Relaxed structures from a DFT study of antisite disorder in Al3Ta (I4/mmm); D022 structure, long-range order parameter 0.75, where 1 is ordered and 0 random

They can include metastable forms, forms that only their symmetry keeps from distorting, and reference structures, such as a clean host or a free molecule. Many lattices were held, and may come from another functional. Learned potentials proposed many of the starting structures, and made any amorphous part.

A periodic cell (144 Al and 48 Ta atoms), relaxed in PBEsol with the lattice free:
192
Lattice="-7.8064 7.7723 -8.3718 3.9011 11.685 8.3976 11.711 3.8792 -8.3796" pbc="T T T"
Al 3.908 13.573 -14.678
Ta 5.919 9.663 -12.682
Al 3.923 11.634 -12.662
Ta 2.017 9.685 -12.587
Al 5.804 13.583 -12.535
Ta 7.725 13.583 -10.58
Al 2.021 7.757 -10.473
Al 5.878 7.785 -10.472
Al 0.018 9.725 -10.518
Al 3.941 9.714 -10.496
Al 7.804 9.73 -10.522
Al -1.95 11.6 -10.505
Al 1.989 11.635 -10.5
Al 5.827 11.599 -10.528
Al 0.036 13.551 -10.528
Al 3.86 13.589 -10.456
Al 1.974 15.566 -10.459
Al 5.826 15.587 -10.514
Al 3.919 17.467 -10.475
Al 5.847 19.381 -10.484
Al -3.879 9.707 -10.432
Al 5.832 13.6 -8.481
Al -3.859 7.765 -8.367
Ta 0.05 7.78 -8.416
Ta 7.767 7.865 -8.375
Ta -5.819 9.679 -8.401
Al -1.929 9.715 -8.369
Al 1.97 9.734 -8.368
Al 9.752 9.742 -8.41
Al 5.834 9.762 -8.383
Ta 0.023 11.646 -8.425
Ta 3.891 11.672 -8.367
Ta 7.795 11.693 -8.422
Al 1.928 13.633 -8.375
Ta 3.907 15.546 -8.353
Ta 7.788 15.506 -8.405
Ta 3.921 19.338 -8.353
Ta 7.795 19.378 -8.354
Ta 11.643 3.882 -8.349
Al 1.997 5.836 -8.29
Al 9.651 5.811 -8.294
Al 5.847 5.865 -8.303
Ta 3.912 7.811 -8.324
Al 1.927 17.455 -8.329
Al 5.86 17.467 -8.311
Al 5.804 21.368 -8.298
Al 5.827 3.782 -6.252
Ta 9.676 3.871 -6.281
Al -3.816 5.836 -6.315
Al 0.036 5.831 -6.302
Al 7.78 5.901 -6.295
Al -5.827 7.809 -6.289
Al -1.871 7.785 -6.3
Al 9.702 7.845 -6.304
Al -3.827 9.734 -6.332
Al 0.038 9.742 -6.278
Al 7.772 9.764 -6.271
Al 11.698 9.753 -6.315
Al 9.744 11.644 -6.295
Al -5.811 11.658 -6.324
Al -1.933 11.684 -6.29
Al 1.96 11.68 -6.274
Al 5.825 11.69 -6.271
Al -3.875 13.577 -6.287
Al 0.003 13.57 -6.3
Al 7.764 13.603 -6.281
Al 5.864 15.533 -6.253
Al 1.951 15.551 -6.253
Al 9.759 15.573 -6.275
Al 7.808 17.472 -6.287
Al 9.738 19.393 -6.304
Ta 5.842 19.491 -6.269
Al 7.822 21.405 -6.312
Ta 3.989 5.822 -6.199
Al 1.969 7.791 -6.241
Al 5.853 7.882 -6.237
Al 3.886 9.759 -6.225
Al 3.904 13.613 -6.249
Al 3.908 17.493 -6.231
Al 1.933 19.422 -6.231
Al 3.828 21.317 -6.22
Al 7.805 3.826 -4.261
Al 7.865 19.443 -4.26
Al 3.894 3.872 -4.213
Ta -1.915 5.818 -4.233
Ta 1.914 5.841 -4.151
Al 5.841 5.804 -4.166
Ta 9.777 5.879 -4.224
Al -3.894 7.801 -4.239
Al 0.015 7.794 -4.172
Al 3.917 7.771 -4.169
Al 7.765 7.789 -4.155
Al 11.71 7.801 -4.243
Ta -1.909 9.722 -4.182
Ta 9.739 9.724 -4.175
Al -3.917 11.642 -4.191
Al -0.007 11.678 -4.168
Al 3.879 11.713 -4.162
Al 7.803 11.668 -4.177
Al 11.697 11.663 -4.181
Ta 1.896 13.614 -4.17
Ta 5.89 13.617 -4.174
Al 9.732 13.584 -4.202
Ta -1.932 13.659 -4.203
Al -0.039 15.55 -4.158
Al 7.867 15.548 -4.167
Ta 5.986 17.503 -4.189
Ta 9.813 17.494 -4.153
Al 0.007 3.88 -4.146
Ta 1.951 9.751 -4.137
Ta 5.83 9.778 -4.122
Ta 3.909 15.631 -4.144
Al 11.728 15.555 -4.119
Ta -1.986 17.477 -4.143
Ta 1.807 17.488 -4.136
Al -0.074 19.434 -4.102
Ta 3.915 19.356 -4.103
Ta 1.886 21.314 -4.128
Al -1.996 3.914 -2.073
Al 1.988 3.904 -2.054
Al 3.87 5.842 -2.076
Al -0.012 5.882 -2.067
Al -1.95 7.794 -2.118
Al 1.933 7.83 -2.051
Al 5.835 7.796 -2.105
Al 0.006 9.748 -2.064
Al 3.892 9.82 -2.07
Al 7.793 9.783 -2.068
Al 9.779 11.628 -2.069
Al -1.968 11.657 -2.11
Al 1.932 11.692 -2.053
Al 5.855 11.704 -2.067
Al -3.924 13.593 -2.125
Al 3.913 13.606 -2.104
Al 7.804 13.619 -2.067
Al 11.735 13.566 -2.056
Al 1.966 15.544 -2.071
Al 5.913 15.582 -2.098
Al 13.669 15.562 -2.079
Al 3.951 17.49 -2.055
Al 7.852 17.541 -2.065
Al 1.97 19.435 -2.057
Al -0.066 1.921 -2.026
Al -0.019 13.586 -2.042
Al -2.018 15.539 -2.027
Al 9.767 15.581 -2.033
Al -3.984 17.477 -2.016
Al -0.027 17.488 -2.019
Al 11.718 17.556 -2.035
Al -2.04 19.404 -2.027
Al 5.898 5.831 -0.073
Al -1.99 9.737 -0.065
Al 0.029 3.856 0.016
Ta 3.958 3.948 -0.015
Al 1.978 5.911 0.004
Ta -0.042 7.844 0.031
Al 3.988 7.81 0.012
Al 7.718 7.828 -0.009
Al 1.97 9.734 0.035
Al 5.833 9.792 0.015
Ta 3.888 11.718 0.04
Ta 7.8 11.691 0.021
Al -1.969 13.559 0.008
Al 1.935 13.632 0.017
Al 5.85 13.622 0.015
Ta 9.775 13.598 -0.003
Ta 3.953 15.543 -0.009
Al 11.712 15.518 0.047
Al 0.003 15.574 0.039
Al 2.052 17.486 0.011
Ta -0.017 11.64 0.061
Ta 7.772 15.564 0.061
Ta -1.903 17.543 0.087
Al 1.931 7.803 2.084
Al 5.856 7.802 2.082
Al 0.031 9.745 2.117
Al 3.891 9.798 2.124
Al 7.774 9.783 2.106
Al 1.953 11.7 2.128
Al 5.83 11.69 2.139
Al 0.027 13.59 2.122
Al 3.916 13.612 2.142
Al 2.035 15.55 2.096
Al 7.758 13.578 2.151
Al 5.846 15.552 2.162
Ta 1.934 5.85 4.101
Al 3.878 7.78 4.175
Ta 1.938 9.715 4.207
Ta 1.973 13.653 4.235
Al 0.035 15.56 4.168
Al 3.875 11.663 4.253
Ta 5.818 13.592 4.319

A periodic cell (144 Al and 48 Ta atoms), relaxed in PBEsol with the lattice free:
192
Lattice="1.9621 -5.8656 12.6342 -13.6388 1.9473 4.1934 -5.8354 -13.5956 -4.1778" pbc="T T T"
Ta -9.677 -11.669 -2.086
Al -5.815 -11.607 -2.125
Al -3.931 -9.702 -2.106
Al -7.763 -13.665 -2.044
Al -5.793 -13.657 -0.024
Al -9.715 -13.608 -0.04
Ta -7.703 -11.704 -0.046
Ta -3.898 -11.665 -0.006
Al -11.566 -11.606 0.012
Al -13.594 -9.773 0.016
Al -9.695 -9.741 0.05
Al -5.818 -9.701 0.035
Ta -3.877 -7.769 -0.025
Ta -11.712 -7.716 -0.012
Ta -7.741 -7.74 0.031
Al -5.823 -5.828 0.026
Al -1.992 -5.816 -0.005
Ta -3.929 -3.903 0.028
Ta -15.579 -11.708 0.052
Al -1.973 -1.99 0.056
Al -7.804 -13.62 2.138
Al -3.868 -13.584 2.149
Al -17.521 -11.668 2.097
Al -13.619 -11.672 2.143
Al -5.823 -11.667 2.123
Al -15.595 -9.768 2.109
Ta -11.644 -9.705 2.067
Al -7.729 -9.726 2.121
Al -3.872 -9.726 2.115
Al -13.63 -7.753 2.089
Ta -9.748 -7.797 2.063
Al -5.793 -7.766 2.131
Al -1.967 -7.779 2.107
Al -11.694 -5.787 2.094
Al -7.765 -5.816 2.095
Al -3.887 -5.831 2.128
Al -15.649 -5.74 2.067
Al -13.657 -3.85 2.058
Al -9.719 -3.871 2.085
Al -5.829 -3.914 2.115
Al -1.949 -3.933 2.12
Al -7.741 -1.96 2.096
Al -5.82 -0.028 2.117
Al -5.855 -15.557 2.163
Al -11.639 -13.671 2.155
Al -9.67 -11.665 2.164
Al -3.883 -2.035 2.16
Al -11.637 -11.625 4.14
Al -9.72 -9.67 4.147
Al -7.761 -7.784 4.121
Al -11.675 -7.724 4.064
Ta -13.747 -5.801 4.147
Al -17.483 -13.655 4.197
Ta -5.851 -13.582 4.225
Al -15.556 -11.68 4.204
Al -3.863 -11.658 4.217
Ta -13.64 -9.679 4.188
Ta -1.953 -9.697 4.207
Al -15.604 -7.776 4.159
Al -3.877 -7.766 4.228
Ta -1.948 -5.858 4.219
Ta -9.669 -5.808 4.167
Ta -5.806 -5.826 4.232
Ta -11.694 -3.875 4.197
Al -7.742 -3.894 4.194
Al -3.87 -3.921 4.243
Ta -13.681 -1.972 4.2
Ta -5.811 -1.998 4.228
Ta -1.925 -1.993 4.235
Ta -9.669 -1.941 4.229
Al -11.699 -0.013 4.197
Al -7.734 -0.01 4.213
Al -7.786 -15.575 4.254
Ta -9.76 -13.672 4.266
Ta -13.579 -13.627 4.285
Ta -7.797 -11.612 4.26
Ta -5.766 -9.7 4.251
Al -9.744 -11.629 6.245
Al -11.699 -5.843 6.23
Al -3.872 -17.461 6.333
Al -7.788 -17.428 6.337
Al -5.81 -15.536 6.33
Al -3.876 -13.583 6.306
Al -13.608 -11.663 6.32
Al -5.824 -11.659 6.332
Al -1.963 -11.628 6.306
Al -15.555 -9.699 6.298
Al -7.788 -9.676 6.314
Al -3.889 -9.706 6.338
Al -11.683 -9.616 6.3
Al -5.812 -7.768 6.332
Al -1.962 -7.772 6.331
Al -13.654 -7.726 6.285
Al -9.746 -7.699 6.292
Al -7.751 -5.854 6.291
Al -0.028 -5.853 6.337
Al -3.882 -5.844 6.338
Al -13.66 -3.918 6.301
Al -9.695 -3.931 6.302
Al -5.817 -3.914 6.34
Al -1.944 -3.928 6.324
Al -11.66 -2.022 6.326
Al -7.757 -1.989 6.33
Al -3.873 -1.984 6.329
Al -13.64 -0.085 6.306
Al -9.665 -0.036 6.325
Al -13.606 -15.609 6.37
Al -9.75 -15.592 6.39
Al -11.652 -13.682 6.38
Al -15.512 -13.635 6.376
Al -7.816 -13.642 6.352
Al -11.601 -11.661 8.332
Ta -3.839 -15.491 8.413
Ta -17.504 -13.619 8.41
Al -5.843 -13.585 8.448
Ta -3.903 -11.678 8.425
Ta -15.522 -11.635 8.427
Al -13.595 -9.672 8.411
Al -9.758 -9.687 8.439
Al -5.857 -9.732 8.423
Al -1.996 -9.714 8.42
Ta -11.712 -7.672 8.411
Ta -7.774 -7.742 8.401
Al -5.822 -5.854 8.431
Al -13.666 -5.826 8.411
Al -9.726 -5.841 8.422
Ta -7.788 -3.958 8.447
Ta -0.029 -3.954 8.449
Al -13.619 -1.986 8.399
Al -9.703 -1.984 8.417
Al -5.833 -2.015 8.441
Al -5.779 -17.439 8.476
Ta -15.556 -15.645 8.455
Ta -11.722 -15.632 8.488
Ta -7.739 -15.569 8.454
Al -9.755 -13.661 8.523
Al -13.603 -13.634 8.477
Al -7.886 -11.701 8.476
Ta -3.874 -7.768 8.47
Ta -0.079 -7.77 8.483
Al -1.972 -5.845 8.468
Ta -11.667 -3.941 8.454
Ta -3.887 -3.937 8.457
Al -9.686 -17.529 8.564
Al -9.707 -15.568 10.532
Al -5.792 -15.532 10.547
Al -15.594 -13.622 10.492
Al -3.869 -13.623 10.537
Al -5.79 -11.669 10.547
Al -1.994 -11.659 10.529
Al -13.638 -11.617 10.502
Ta -9.822 -11.647 10.491
Al -0.062 -9.761 10.542
Al -7.781 -9.679 10.544
Al -3.897 -9.734 10.543
Al -13.688 -7.755 10.517
Al -9.733 -7.809 10.489
Al -7.711 -5.884 10.544
Al -9.726 -3.913 10.524
Al -11.698 -17.534 10.567
Al -13.652 -15.642 10.564
Al -11.683 -13.693 10.552
Al -7.787 -13.633 10.561
Al -11.722 -9.625 10.556
Al -5.8 -7.808 10.551
Al -1.969 -7.839 10.567
Al -11.756 -5.849 10.557
Al -3.918 -5.83 10.573
Al -0.03 -5.825 10.559
Al -5.83 -3.916 10.558
Al -11.697 -2.022 10.557
Al -15.629 -15.632 12.63
Al -13.658 -13.714 12.623
Ta -11.807 -11.686 12.617
Al -7.769 -11.676 12.58
Al -15.563 -11.64 12.58
Ta -5.785 -9.752 12.617
Ta -13.727 -9.658 12.605
Ta -9.734 -9.714 12.589
Al 1.827 -5.89 12.634
Al -11.718 -7.756 12.702
Al -7.754 -7.808 12.696
Al -3.861 -7.799 12.666
Al -9.698 -5.912 12.668
Ta -5.799 -5.861 12.655
Al -1.835 -5.837 12.688
Al -7.779 -3.971 12.663
Al -11.71 -3.94 12.692
Ta -9.746 -7.749 14.729
Al -11.779 -5.885 14.744
Al -7.698 -5.898 14.764
Al -9.743 -3.96 14.776

A periodic cell (144 Al and 48 Ta atoms), relaxed in PBEsol with the lattice free:
192
Lattice="-1.9603 -13.7057 -4.1724 13.6623 -1.9569 -4.1484 5.8808 -5.878 12.5298" pbc="T T T"
Al 11.784 -13.667 -6.259
Al 9.748 -15.618 -6.249
Al 7.812 -13.682 -6.213
Ta 9.796 -11.725 -6.2
Al 11.774 -9.773 -6.232
Ta 13.63 -17.578 -4.156
Al 7.784 -15.657 -4.152
Al 11.737 -15.628 -4.165
Ta 1.979 -13.686 -4.218
Ta 5.777 -13.654 -4.169
Al 7.822 -11.751 -4.16
Al 3.876 -11.699 -4.22
Al 11.758 -11.729 -4.173
Al 11.743 -7.857 -4.152
Ta 9.808 -13.7 -4.144
Ta 5.848 -9.777 -4.124
Ta 9.784 -9.817 -4.109
Al 7.824 -7.877 -4.107
Ta 9.744 -5.943 -4.088
Ta 11.744 -3.923 -4.115
Al 13.653 -15.665 -2.058
Al 5.813 -15.627 -2.109
Al 0.077 -13.68 -2.11
Al 3.866 -13.669 -2.077
Al 1.946 -11.731 -2.113
Al 5.775 -11.735 -2.062
Al 13.653 -11.741 -2.053
Al 0.036 -9.77 -2.09
Al 3.865 -9.787 -2.074
Al 1.94 -7.841 -2.109
Al 3.9 -5.917 -2.105
Al 11.759 -5.903 -2.065
Al 5.804 -3.939 -2.124
Al 9.822 -3.934 -2.053
Al 13.73 -3.935 -2.1
Al 11.704 -17.605 -2.034
Al 9.774 -15.658 -2.024
Al 7.77 -13.711 -2.04
Al 11.758 -13.69 -2.011
Al 9.823 -11.728 -1.995
Al 7.794 -9.805 -2.022
Al 11.764 -9.807 -2.039
Al 5.772 -7.865 -2.03
Al 9.863 -7.864 -2.03
Al 13.671 -7.839 -2.049
Al 7.842 -5.923 -2.024
Al 7.863 -1.95 -2.034
Al 1.983 -5.889 -0.082
Ta 3.874 -3.914 -0.06
Al 1.99 -1.967 -0.078
Al 5.887 -1.992 -0.054
Ta 3.893 -15.661 0.03
Ta 7.736 -15.739 0.033
Ta 15.547 -15.557 0.03
Ta 15.559 -11.757 0.047
Ta 0.008 -11.749 -0.019
Ta 3.873 -11.706 0.011
Al 7.81 -11.708 -0.002
Al 1.922 -9.798 0.012
Al 5.833 -9.758 0.049
Ta 0.057 -7.812 0.038
Al 7.821 -7.775 0.022
Al 5.806 -5.905 -0.004
Al 9.861 -5.872 0.019
Al 13.686 -5.86 0.031
Ta 0.09 -3.999 -0.029
Al 7.837 -4.035 0.014
Ta 11.79 -3.863 -0.027
Al 9.76 -17.623 0.079
Al 13.711 -17.64 0.059
Ta 11.727 -15.709 0.075
Al 1.95 -13.704 0.093
Al 5.818 -13.719 0.088
Ta 9.74 -13.684 0.063
Al 13.615 -13.688 0.095
Ta 11.749 -11.672 0.072
Al 13.697 -9.774 0.056
Al 9.775 -9.729 0.08
Ta 3.839 -7.862 0.063
Ta 11.787 -7.843 0.069
Al 7.819 -9.743 2.039
Al 13.69 -19.596 2.134
Al 11.772 -17.659 2.122
Al 7.717 -17.636 2.117
Al 15.603 -17.646 2.081
Ta 1.999 -15.692 2.148
Al 9.76 -15.663 2.111
Ta 13.693 -15.689 2.13
Al 7.785 -13.768 2.074
Al 11.749 -13.698 2.103
Al 15.62 -13.688 2.142
Al 3.846 -13.631 2.112
Al 1.901 -11.707 2.081
Al 5.835 -11.738 2.08
Al 9.795 -11.734 2.108
Al 3.849 -9.806 2.129
Al 15.605 -9.84 2.134
Al 1.94 -7.885 2.122
Al 5.818 -7.834 2.112
Al 9.833 -7.78 2.146
Al 3.904 -5.888 2.076
Al 7.825 -5.876 2.08
Al 11.752 -5.839 2.11
Al 15.591 -5.836 2.139
Al 2.004 -3.872 2.097
Al 5.788 -3.909 2.057
Al 9.829 -3.905 2.07
Al 3.922 -1.924 2.061
Ta 5.721 -15.67 2.221
Al 13.671 -11.741 2.155
Al 11.763 -9.781 2.183
Al 13.621 -7.821 2.172
Al 7.803 -15.662 4.144
Ta 9.806 -13.718 4.107
Ta 5.857 -13.621 4.128
Al 7.861 -11.731 4.14
Ta 5.836 -5.851 4.098
Al 15.649 -19.531 4.226
Ta 5.762 -17.735 4.204
Al 9.757 -17.652 4.174
Ta 13.715 -17.619 4.245
Al 3.81 -15.672 4.198
Al 11.729 -15.668 4.167
Al 15.633 -15.666 4.22
Ta 13.693 -13.713 4.192
Ta 17.58 -13.698 4.21
Al 15.625 -11.761 4.214
Al 3.878 -11.694 4.204
Al 11.749 -11.745 4.226
Al 5.924 -9.826 4.213
Al 9.742 -9.821 4.187
Ta 17.532 -9.798 4.192
Al 3.936 -7.904 4.189
Al 15.599 -7.855 4.19
Al 7.827 -7.841 4.177
Ta 17.541 -6.011 4.176
Al 2.007 -5.875 4.194
Ta 13.642 -5.894 4.246
Ta 9.774 -5.807 4.165
Al 3.905 -3.871 4.217
Al 7.771 -3.909 4.215
Al 11.768 -19.571 4.253
Ta 13.711 -9.777 4.268
Al 11.7 -7.847 4.274
Ta 5.825 -15.65 6.109
Al 9.759 -19.556 6.241
Al 7.778 -17.614 6.232
Al 9.805 -15.614 6.228
Al 7.847 -13.713 6.187
Ta 7.859 -9.837 6.209
Al 5.876 -7.854 6.213
Al 9.707 -7.811 6.248
Al 3.937 -5.928 6.218
Al 7.765 -5.882 6.227
Al 3.852 -17.596 6.271
Al 11.791 -17.58 6.303
Al 13.698 -15.654 6.328
Al 3.868 -13.683 6.25
Al 11.77 -13.732 6.269
Al 15.654 -13.737 6.298
Al 5.853 -11.763 6.255
Al 9.817 -11.823 6.266
Al 13.716 -11.79 6.314
Al 17.58 -11.791 6.316
Al 3.859 -9.793 6.281
Al 11.796 -9.829 6.345
Al 17.526 -7.865 6.323
Al 13.749 -7.835 6.34
Al 11.71 -5.873 6.286
Al 5.834 -4 6.257
Al 15.618 -9.834 6.367
Al 3.92 -19.571 8.341
Al 5.885 -17.584 8.261
Ta 3.951 -15.61 8.349
Ta 7.832 -15.641 8.274
Al 5.87 -13.718 8.251
Al 9.8 -13.724 8.331
Ta 7.83 -11.821 8.327
Al 5.869 -9.807 8.267
Al 9.802 -9.821 8.27
Ta 7.736 -7.773 8.347
Al 11.728 -7.729 8.338
Al 9.74 -5.884 8.316
Ta 11.803 -11.819 8.415
Al 13.688 -9.787 8.442
Ta 15.661 -7.827 8.422
Al 5.795 -5.929 8.381
Ta 7.864 -9.791 10.32
Al 5.881 -11.765 10.408
Al 5.84 -7.905 10.447
Al 9.754 -7.801 10.388
Al 7.836 -5.885 10.44
